Relaxed point defects in ZnAl2S4 (I-4)

Each is one defect in a periodic cell, named by the atoms that it adds and removes. Nearby atoms may have rearranged, and its site needn't be the most stable one. Unless it was free, the lattice is the bulk crystal's, which may come from another functional.

One S vacancy (Al18S35Zn9), relaxed in r2SCAN:
62
Lattice="0 0 -10.3569 7.9649 -7.9649 -5.1784 -15.9298 0 10.3569" pbc="T T T"
Al 2.665 -7.944 -10.341
Zn -0.015 -5.317 -10.339
Al 2.692 -2.699 -10.313
S 4.031 -6.633 -9.087
S -1.395 -6.65 -8.993
S 1.364 -3.969 -9
S -1.404 -1.392 -8.958
Al 5.327 -7.941 -7.796
Al -0.015 -7.937 -7.741
Al 0.021 -2.679 -7.73
S 1.297 -6.589 -6.487
S -1.291 -4.019 -6.485
S -4.024 -1.296 -6.49
S -4.244 -6.567 -6.249
Zn -2.68 -2.673 -5.152
Zn 2.657 -7.958 -5.147
Zn -2.691 -7.923 -5.141
Al 0.002 -5.305 -5.146
Al -5.626 -5.31 -4.816
S -1.274 -1.259 -3.876
S -1.299 -6.582 -3.806
S 4.035 -6.601 -3.813
S -9.267 -4.022 -3.804
S -4.031 -3.987 -3.784
S 1.303 -4.005 -3.822
S -6.613 -1.246 -3.825
Al -7.611 -5.307 -2.846
Al -2.672 -5.28 -2.569
Al 2.666 -5.303 -2.573
S -9.03 -6.611 -1.484
S 1.365 -6.658 -1.321
S -3.982 -6.646 -1.329
S -11.954 -3.944 -1.34
S -6.615 -3.885 -1.329
S -1.376 -3.932 -1.296
S 1.392 -1.412 -1.317
S -9.274 -1.32 -1.299
S -3.918 -1.321 -1.318
Zn -0.248 -0.319 -0.223
Zn -10.477 -5.325 -0.129
Al -7.924 -7.938 -0.042
Al -2.688 -7.938 0.016
Zn -5.335 -5.27 0.023
Al -2.711 -2.683 0.036
Al -7.952 -2.641 -0.002
S -9.24 -3.947 1.327
S -6.687 -6.652 1.355
S -3.962 -3.966 1.4
S -11.985 -1.38 1.372
S -6.662 -1.366 1.363
Al -10.602 -2.667 2.605
Al -5.331 -7.897 2.655
Al -5.339 -2.678 2.657
S -14.593 -1.298 3.831
S -9.288 -6.597 3.862
S -11.875 -4.023 3.891
S -6.644 -4.002 3.925
S -9.356 -1.254 3.853
Al -10.578 -5.295 5.243
Zn -13.245 -2.642 5.216
Zn -8.001 -2.604 5.188
S -11.93 -1.235 6.572
